Relaxed structures: amorphous Ni61Ta29Si10

A learned potential made each cell by melting and quenching, and DFT then relaxed it at 0 K.

A cell of the glass, with its volume free (Ni60Si10Ta28), relaxed in r2SCAN:
98
Lattice="10.7756 0 0 0 10.7756 0 0 0 10.7756" pbc="T T T"
Ni 2.101 8.124 0.135
Ni 0.544 2.132 0.225
Ni 7.531 5.104 0.221
Ni 9.657 0.249 0.401
Si 9.054 2.631 0.533
Ni 10.332 4.494 0.902
Ni 7.201 0 0.968
Ta 2.051 3.948 0.964
Si 1.016 6.377 0.97
Si 7.164 7.311 1.035
Ni 5.36 5.184 1.29
Ta 6.512 2.37 1.415
Ni 10.74 8.582 1.407
Ta 4.429 7.664 1.463
Ni 4.177 2.967 1.838
Ta 2.257 9.772 2.095
Ta 4.935 10.625 2.106
Ni 2.121 1.575 2.234
Ni 8.213 3.982 2.319
Ni 8.686 1.334 2.368
Ni 0.094 0.069 2.533
Ni 3.374 5.462 2.526
Ta 9.542 6.477 2.486
Ta 8.59 9.453 2.478
Ni 1.788 7.463 2.772
Ni 0.968 5.097 2.945
Ni 7.056 6.167 2.949
Ta 10.687 2.679 2.963
Ni 6.288 8.491 3.192
Ta 5.633 4.337 3.599
Ni 7.001 0.172 3.651
Ni 5.273 1.871 3.759
Ni 3.89 8.198 3.836
Ni 10.359 8.68 3.831
Ta 2.85 3.279 3.977
Si 3.28 0.599 4.09
Ni 9.576 4.645 4.196
Ta 7.949 2.557 4.429
Ni 1.152 1.057 4.547
Ni 9.506 0.204 4.602
Ni 8.462 7.173 4.607
Ni 0.214 6.642 4.714
Ta 2.599 6.235 4.904
Ta 1.68 9.168 4.956
Ni 0.888 4.09 5.101
Ta 5.763 6.886 5.299
Ta 5.059 9.922 5.3
Ni 7.541 5.061 5.406
Ni 10.165 2.353 5.643
Ni 4.252 4.633 5.643
Ta 7.57 9.252 5.641
Ni 6.588 1.038 5.872
Ni 4.293 1.845 5.902
Ni 6.145 3.309 5.998
Ni 3.556 8.165 6.361
Ta 10.05 8.672 6.385
Ni 2.905 10.704 6.429
Ta 9.92 5.446 6.545
Ni 0.408 0.214 6.681
Ta 2.037 2.296 6.668
Ta 8.735 0.746 7.028
Ni 7.938 6.95 6.954
Ni 1.284 7.131 6.958
Ni 1.992 4.743 7.056
Ni 8.373 3.277 7.192
Ni 4.141 3.537 7.69
Ni 0.056 3.409 7.791
Ta 3.884 6.084 7.796
Ni 5.849 7.854 7.753
Ta 6.56 4.954 7.891
Ni 6.329 10.654 7.917
Si 5.953 2.133 7.986
Ni 8.11 9.063 8.194
Ta 1.804 9.268 8.191
Ni 4.259 9.614 8.168
Ni 3.803 1.19 8.379
Ni 9.893 7.192 8.39
Si 0.963 1.219 8.841
Ni 10.168 10.236 8.812
Ta 1.154 5.779 9.139
Ni 9.516 1.887 9.167
Ni 2.213 3.305 9.166
Ta 9.239 4.528 9.325
Si 7.744 6.986 9.263
Si 7.951 0.245 9.602
Si 3.852 7.879 9.566
Ni 7.268 2.872 9.713
Ni 5.613 6.451 9.943
Ta 4.789 3.82 10.026
Si 0.058 8.412 9.995
Ta 6.079 9.157 10.131
Ni 5.551 0.941 10.184
Ni 3.719 9.894 10.633
Ni 1.174 10.459 10.629
Ta 3.096 1.424 10.717
Ni 3.278 5.856 10.662
Ni 8.599 8.863 10.702
Ni 9.603 6.629 10.771

A cell of the glass, with its volume free (Ni62Si10Ta30), relaxed in r2SCAN:
102
Lattice="10.9342 0 0 0 10.9342 0 0 0 10.9342" pbc="T T T"
Ni 8.045 1.414 0.068
Ta 4.975 8.712 0.197
Ta 0.78 5.548 0.396
Ni 9.645 8.694 0.491
Ni 0.957 2.872 0.794
Ni 10.056 0.384 0.966
Ni 5.109 4.189 1.015
Ta 7.058 6.931 1.122
Ni 9.259 5.612 1.268
Ni 2.662 7.233 1.261
Ni 2.79 4.605 1.449
Ta 7.618 9.974 1.387
Ta 1.844 0.588 1.467
Ta 9.302 3.09 1.491
Ta 6.164 1.927 1.608
Ni 3.603 2.328 1.556
Ni 1.014 9.134 1.669
Ni 4.484 10.852 1.819
Ni 4.76 6.289 2.349
Ni 0.264 6.956 2.486
Si 3.174 9.05 2.51
Ni 8.809 7.914 2.576
Ni 8.382 1.034 2.7
Ni 0.237 4.42 2.679
Ni 5.602 8.843 2.718
Ta 6.821 4.472 2.764
Ni 10.901 1.736 3.068
Si 2.05 3.094 3.112
Ta 10.204 10.02 3.211
Ni 4.328 3.88 3.366
Si 6.215 0.019 3.489
Ta 2.508 5.992 3.461
Ta 9.171 5.713 3.704
Ni 1.687 10.61 3.664
Ni 4.434 1.539 3.855
Ni 8.864 3.18 3.972
Ta 6.541 6.996 4.013
Ni 6.663 2.396 4.189
Ni 7.958 9.459 4.237
Ni 4.03 7.769 4.354
Ni 3.957 10.198 4.394
Ni 10.149 7.905 4.52
Ni 2.181 1.665 4.823
Ni 0.568 5.745 4.825
Ta 1.555 8.449 4.885
Ni 4.711 5.56 5.027
Si 0.215 0.62 5.249
Ta 8.519 0.906 5.201
Ta 0.055 3.253 5.241
Ni 2.583 4.103 5.277
Ni 5.872 9.052 5.296
Ni 6.979 4.972 5.618
Ni 6.019 0.458 5.701
Ni 8.202 7.291 5.795
Ta 5.047 3.182 5.871
Ni 9.338 4.902 5.951
Si 3.801 0.796 6.163
Ni 1.899 10.47 6.324
Ni 7.921 2.91 6.509
Ta 2.891 6.508 6.451
Ni 3.863 8.94 6.547
Ta 9.996 9.584 6.472
Si 7.447 9.79 6.747
Ta 10.62 6.932 6.821
Ta 5.879 7.149 6.906
Ni 0.973 4.791 7.038
Ni 9.882 1.326 7.212
Ta 1.53 1.933 7.414
Si 2.996 4.083 7.605
Ni 10.099 3.596 7.843
Ta 6.478 1.147 8.045
Ta 8.207 5.327 8.04
Ni 8.2 8.024 8.039
Ni 4.153 2.135 8.146
Ni 6.197 3.843 8.092
Ta 1.648 8.519 8.07
Ni 4.607 5.461 8.201
Ni 0.508 10.775 8.339
Ni 5.978 9.306 8.466
Ta 3.711 10.492 8.498
Ni 4.022 7.835 8.781
Ni 8.193 2.654 8.946
Ni 2.353 5.986 9.027
Ni 10.875 6.039 9.001
Ni 10.299 8.494 9.028
Ta 8.751 10.587 9.144
Ni 1.076 3.843 9.315
Ni 6.402 6.706 9.38
Ta 10.46 1.895 9.753
Ni 2.047 1.154 9.864
Ni 5.765 2.458 10.073
Ta 3.339 3.44 10.145
Ni 8.823 6.675 10.089
Si 7.5 8.6 10.116
Ni 9.725 4.285 10.183
Ni 6.153 10.889 10.423
Ni 1.129 7.787 10.486
Si 0.37 10.074 10.462
Ta 4.299 6.094 10.646
Ta 7.26 4.398 10.673
Si 4.142 0.875 10.76
Ni 2.714 9.723 10.789

A cell of the glass, with its volume free (Ni60Si10Ta28), relaxed in r2SCAN:
98
Lattice="10.7572 0 0 0 10.7572 0 0 0 10.7572" pbc="T T T"
Ta 4.852 8.744 0.242
Ni 1.836 0.003 0.254
Ni 4.372 0.464 0.434
Ni 2.626 2.333 0.373
Ta 0.65 3.992 0.414
Ta 3.629 4.815 0.436
Si 6.341 4.334 0.54
Ni 2.996 7.27 0.628
Ta 6.635 1.742 0.885
Ta 0.711 7.982 0.872
Ni 9.091 8.822 1.031
Ni 6.773 10.069 1.013
Ni 8.953 0.522 1.579
Ni 0.441 1.78 1.567
Si 7.031 7.873 1.581
Ni 5.189 6.456 1.705
Ni 4.584 2.858 1.816
Ta 8.666 3.405 1.824
Ni 3.048 9.51 1.802
Ni 1.626 5.743 1.852
Ni 7.532 5.686 1.859
Ni 10.023 5.753 2.088
Si 2.822 1.089 2.162
Ni 2.286 3.451 2.527
Ni 0.576 10.085 2.452
Ni 5.156 0.613 2.75
Ni 5.363 8.894 2.896
Ni 4.011 4.883 3.148
Ta 3.344 7.381 3.121
Ni 8.664 7.412 3.155
Ni 0.506 7.603 3.199
Ni 7.797 9.746 3.19
Si 7.335 1.251 3.38
Si 10.047 1.155 3.511
Ta 0.069 3.796 3.52
Ta 6.336 3.756 3.486
Ni 1.516 1.615 3.906
Ni 8.528 5.075 3.915
Si 9.82 9.198 3.978
Ni 1.535 5.729 4.194
Ta 6.265 6.575 4.182
Ta 3.206 10.339 4.273
Ta 3.981 2.422 4.371
Ni 8.66 2.718 4.514
Ni 6.081 10.427 4.743
Ni 0.588 10.547 5.038
Ni 1.878 3.642 5.335
Ta 9.933 6.696 5.313
Ta 1.704 8.209 5.279
Ni 7.707 8.323 5.278
Ni 6.468 2.073 5.491
Ta 3.708 5.709 5.472
Ta 4.717 8.457 5.58
Ta 8.489 0.273 5.708
Ni 10.099 4.351 5.815
Ni 10.551 1.939 5.875
Ni 7.796 5.68 6.132
Ni 2.289 1.326 6.206
Ni 5.662 4.366 6.222
Ni 9.96 8.976 6.257
Ni 1.362 5.721 6.617
Ta 4.841 0.492 6.685
Si 3.516 3.081 7.023
Ta 8.126 3.339 6.995
Ni 2.789 9.819 6.966
Ni 6.722 9.416 7.112
Ni 3.021 7.443 7.383
Ta 5.89 6.791 7.49
Ta 0.531 10.752 7.544
Ni 8.442 7.572 7.568
Si 0.561 7.719 7.584
Ni 7.251 1.013 7.719
Ta 0.715 3.406 7.668
Ni 5.565 2.618 7.847
Ni 3.574 5.189 7.843
Ni 10.045 5.749 7.933
Ni 8.939 9.977 8.088
Ni 9.513 1.621 8.281
Ni 4.674 9.112 8.396
Ni 7.719 5.383 8.547
Ta 3.075 1.021 8.93
Ni 5.492 4.714 9.129
Ni 2.618 3.586 9.184
Si 5.665 0.278 9.285
Ni 9.665 3.917 9.402
Ta 1.531 6.078 9.406
Ni 4.194 6.851 9.434
Ni 10.086 8.079 9.435
Ta 2.252 8.922 9.377
Ni 7.379 3.027 9.55
Ta 7.439 8.705 9.599
Ni 0.766 1.829 9.709
Ni 7.885 0.435 9.904
Ni 4.847 2.636 10.11
Ta 10.328 10.412 10.305
Ni 6.496 6.547 10.397
Ta 9.059 6.09 10.544
Si 9.356 2.05 10.595

A cell of the glass, with its volume free (Ni62Si10Ta30), relaxed in r2SCAN:
102
Lattice="10.9389 0 0 0 10.9389 0 0 0 10.9389" pbc="T T T"
Si 10.077 7.174 0.107
Ni 0.764 8.765 0.253
Ta 3.385 9.46 0.334
Ta 4.902 6.203 0.431
Ta 3.782 3.535 0.521
Ni 6.021 2.425 0.649
Ta 7.358 10.87 0.588
Ta 2.073 6.641 0.654
Ni 1.583 2.514 1.02
Ni 6.771 4.669 1.011
Ta 7.429 7.624 1.124
Ta 1.025 0.136 1.282
Ni 9.489 9.182 1.356
Ni 10.272 3.031 1.479
Ni 9.504 0.799 1.564
Ta 9.169 5.239 1.871
Ni 5.356 9.934 2.061
Ta 3.757 0.933 2.202
Ni 7.984 2.789 2.208
Ni 4.154 7.783 2.169
Ta 1.107 4.62 2.386
Ni 10.85 7.39 2.388
Si 1.872 8.857 2.436
Ni 3.675 5.326 2.459
Ni 6.246 1.159 2.721
Ni 6.086 6.241 2.811
Ni 7.673 9.915 2.857
Ta 5.52 3.653 2.99
Ni 2.848 3.052 3.082
Ni 2.098 6.842 3.365
Si 8.398 0.99 3.56
Ta 0.336 1.747 3.594
Ta 10.288 9.954 3.588
Ni 7.669 4.733 3.735
Ta 8.417 7.537 3.659
Ni 1.95 10.791 3.688
Ni 9.837 3.75 3.925
Ni 6.062 8.392 3.944
Ni 3.796 9.282 4.047
Ni 4.631 2.063 4.52
Ta 10.616 6.098 4.592
Ta 4.278 6.711 4.626
Ta 5.697 10.716 4.671
Ni 7.144 2.252 4.996
Si 1.18 3.905 4.975
Ni 3.446 4.308 4.988
Ta 1.588 8.571 5.138
Ni 2.376 1.928 5.222
Ni 6.727 6.408 5.188
Ni 7.997 9.598 5.252
Ni 5.813 4.304 5.452
Ni 9.266 0.768 5.56
Ni 0.704 0.195 5.725
Ni 1.876 5.967 5.682
Si 3.142 10.751 5.803
Ta 8.427 4.443 6.042
Ni 10.769 2.585 6.107
Ni 8.785 7.283 6.124
Si 10.192 9.295 6.142
Ni 3.931 8.612 6.504
Ni 4.722 1.318 6.78
Ta 6.403 8.325 6.763
Ni 4.483 5.866 6.941
Ni 0.222 7.38 6.886
Ta 7.095 0.454 7.112
Si 4.208 3.58 7.082
Ni 10.687 5.068 7.14
Ni 1.919 3.942 7.229
Ni 8.698 2.254 7.441
Ni 6.485 3.119 7.356
Ni 1.719 9.683 7.381
Ni 6.934 5.855 7.487
Ni 2.44 7.072 7.608
Ta 2.061 1.494 7.708
Ni 8.578 9.382 7.673
Ta 10.415 0.473 7.902
Ni 10.749 2.988 8.444
Ta 9.18 6.751 8.448
Ta 4.165 10.514 8.491
Ni 8.634 4.297 8.574
Ni 10.715 8.867 8.803
Ta 4.565 7.561 8.897
Ni 6.496 9.807 8.964
Ni 4.25 2.405 9.093
Ta 3.058 5.16 9.191
Ni 8.451 0.456 9.314
Ni 6.45 1.616 9.262
Ni 0.744 6.598 9.269
Si 2.09 8.515 9.273
Ta 5.962 4.494 9.375
Ni 6.837 7.15 9.543
Ni 1.887 3.047 9.644
Ni 1.368 10.675 9.622
Ni 8.51 8.816 10.027
Ni 10.727 1.651 10.417
Si 2.891 1.1 10.491
Ta 0.065 4.517 10.461
Ni 8.413 5.597 10.52
Si 10.095 10.387 10.475
Ta 8.364 2.827 10.596
Ni 5.034 0.381 10.823
Ni 5.707 8.822 10.908

A cell of the glass, with its volume free (Ni60Si10Ta28), relaxed in r2SCAN:
98
Lattice="10.7772 0 0 0 10.7772 0 0 0 10.7772" pbc="T T T"
Ni 7.618 9.88 0.17
Ni 0.15 2.296 0.364
Si 6.795 3.019 0.435
Ni 3.93 5.101 0.413
Si 1.179 8.889 0.499
Ni 10.325 4.843 0.707
Ta 1.929 6.368 1.017
Ni 7.35 7.458 1.035
Ni 8.734 1.582 1.083
Ta 5.369 8.998 1.146
Ni 9.81 10.103 1.143
Ta 9.817 7.477 1.234
Ni 1.883 3.737 1.355
Ta 4.246 2.903 1.509
Ta 1.361 0.575 1.64
Ta 6.079 5.427 1.746
Ni 4.005 0.398 1.798
Ni 8.459 3.879 1.861
Ni 2.853 8.935 1.946
Ta 6.6 0.746 1.96
Ni 4.091 6.93 2.031
Ni 8.368 6.126 2.78
Ni 0.478 9.229 2.758
Ta 0.023 3.053 2.889
Ni 6.282 3.175 2.851
Si 0.017 5.634 2.868
Ta 8.256 8.984 3.205
Ni 9.514 0.386 3.282
Ni 2.678 2.268 3.283
Ni 6.234 7.448 3.32
Si 8.304 2.289 3.432
Ni 2.449 4.885 3.43
Ni 5.515 9.828 3.492
Ni 4.966 1.415 3.948
Ta 1.83 7.453 3.887
Si 4.387 6.036 3.977
Ta 2.953 10.416 3.964
Ni 0.796 1.042 4.107
Ni 10.064 7.384 4.141
Ni 6.47 5.049 4.208
Ni 7.246 0.427 4.449
Ni 8.896 4.366 4.484
Ni 4.19 8.195 4.61
Ta 4.381 3.627 4.935
Ni 7.861 6.777 5.031
Ni 0.39 9.587 5.045
Si 1.62 3.303 5.061
Ni 0.538 5.302 5.051
Ni 6.866 2.815 5.225
Ni 9.368 1.955 5.361
Ni 3.119 1.492 5.67
Ta 6.58 8.826 5.703
Si 9.09 10.516 5.679
Ni 4.86 10.581 5.847
Ni 5.546 6.449 5.905
Ta 2.954 6.079 6.246
Ni 0.792 7.554 6.23
Ni 9.163 8.391 6.151
Ni 9.528 5.994 6.441
Ta 2.663 9.217 6.362
Ta 0.825 1.021 6.468
Ta 7.311 4.815 6.73
Ni 7.048 0.326 6.906
Ta 10.308 3.673 6.939
Ta 5.198 2.031 7.247
Si 7.878 2.412 7.303
Ta 2.625 3.427 7.436
Ni 4.84 4.734 7.49
Ni 7.367 7.19 7.53
Ni 0.132 9.659 7.535
Ni 9.441 0.955 7.749
Ni 0.909 5.667 7.662
Ni 4.628 7.397 7.842
Si 10.115 7.48 8.052
Ta 2.878 0.598 8.327
Ta 8.211 9.465 8.369
Ta 5.092 9.749 8.358
Ni 0.669 1.976 8.765
Ni 9.475 5.314 8.844
Ta 2.121 8.246 8.787
Ni 3.031 5.774 8.946
Ni 6.509 3.426 8.976
Ni 7.381 1.032 9.311
Ni 4.102 3.417 9.475
Ta 5.723 5.78 9.535
Ta 9.047 3.095 9.634
Ni 6.347 8.188 9.695
Ta 1.214 4.194 9.757
Ni 8.519 7.271 9.759
Ni 10.191 8.96 9.809
Ni 1.003 10.702 9.924
Si 9.595 0.482 9.991
Ni 0.354 6.697 9.958
Ta 5.061 1.089 10.215
Ni 3.982 7.548 10.388
Ni 2.507 1.832 10.52
Ni 3.278 9.955 10.517
Ni 7.856 5.15 10.68

A cell of the glass, with its volume free (Ni62Si10Ta30), relaxed in r2SCAN:
102
Lattice="10.9403 0 0 0 10.9403 0 0 0 10.9403" pbc="T T T"
Ni 8.866 9.563 0.1
Ni 2.674 4.77 0.285
Ni 1.482 10.371 0.649
Ta 5.135 7.6 0.678
Ni 9.985 2.605 0.78
Ni 7.076 5.619 0.889
Ni 4.55 10.057 0.935
Si 7.882 3.539 1.012
Ni 1.058 6.443 1.059
Ta 4.85 4.498 1.225
Si 2.344 8.386 1.241
Ta 5.523 1.756 1.394
Ni 7.646 7.865 1.481
Ni 3.096 2.783 1.598
Ni 0.896 3.953 1.808
Ta 7.054 10.273 1.832
Ni 1.042 1.492 1.912
Ta 10.48 8.268 1.903
Ta 9.58 5.488 1.951
Ta 10.034 0.071 2.08
Si 3.14 0.502 2.263
Ni 8.093 1.771 2.379
Si 2.568 5.394 2.651
Ni 5.376 6.242 2.902
Ni 3.927 8.404 2.902
Ni 1.553 9.995 3.053
Ta 6.72 3.997 3.236
Ta 10.056 3.018 3.34
Ni 5.005 10.52 3.292
Ni 1.639 7.45 3.381
Si 6.256 8.302 3.361
Ni 7.71 6.46 3.539
Ni 8.703 8.977 3.547
Ni 4.356 1.942 3.628
Si 6.557 1.237 3.921
Ta 2.05 2.829 3.934
Ni 4.228 4.348 3.967
Ni 0.65 5.131 3.967
Ni 8.813 0.382 4.25
Ni 0.296 1.093 4.313
Ta 10.214 7.088 4.48
Ni 9.236 4.919 4.822
Ni 6.931 10.091 4.847
Ni 8.059 2.726 4.927
Si 2.752 9.077 4.885
Ni 2.571 0.373 5.023
Ta 3.979 6.611 5.006
Ta 10.884 9.742 5.09
Ni 5.039 8.832 5.238
Ni 5.699 2.819 5.433
Ni 4.948 0.366 5.551
Ni 2.37 4.736 5.62
Ni 0.163 3.3 5.748
Ta 6.936 4.984 5.729
Ni 1.593 7.362 5.829
Ta 7.699 7.857 5.76
Si 9.666 1.42 6.01
Ni 3.5 2.467 5.965
Ni 8.655 10.019 6.528
Ni 4.624 4.587 6.601
Ta 7.084 1.113 6.678
Ta 0.162 5.555 6.757
Ta 1.141 1.277 6.876
Ni 8.962 3.668 7.008
Ni 5.656 6.887 6.968
Ni 10.375 8.087 7.028
Ni 3.618 8.577 7.11
Ni 1.583 9.712 7.121
Ni 8.681 6.137 7.27
Ni 3.176 6.242 7.479
Ta 5.917 9.555 7.599
Ta 3.737 0.566 7.682
Ta 2.529 3.636 7.913
Si 5.226 2.877 8.027
Ni 6.733 4.757 8.141
Ni 10.386 10.4 8.068
Si 1.594 7.601 8.19
Ni 0.065 3.85 8.483
Ta 9.816 1.832 8.628
Ni 7.453 2.446 8.651
Ta 8.488 8.318 8.707
Ni 7.998 10.774 8.8
Ni 10.521 6.493 8.994
Ni 4.916 7.764 9.052
Ni 1.51 0.304 9.18
Ni 1.685 5.467 9.237
Ta 4.599 5.337 9.301
Ta 5.559 0.745 9.671
Ta 8.688 4.694 9.655
Ni 6.954 6.676 9.721
Ta 3.317 9.48 9.666
Ni 3.884 2.937 9.996
Ta 0.266 8.892 9.977
Ni 6.271 3.532 10.333
Ni 6.498 9.267 10.277
Ni 2.912 7.101 10.37
Ni 10.457 0.388 10.495
Ta 1.32 2.57 10.517
Ni 10.878 4.786 10.717
Ta 8.057 1.159 10.85
Ni 3.242 0.883 10.89
Ni 9.253 7.055 10.89
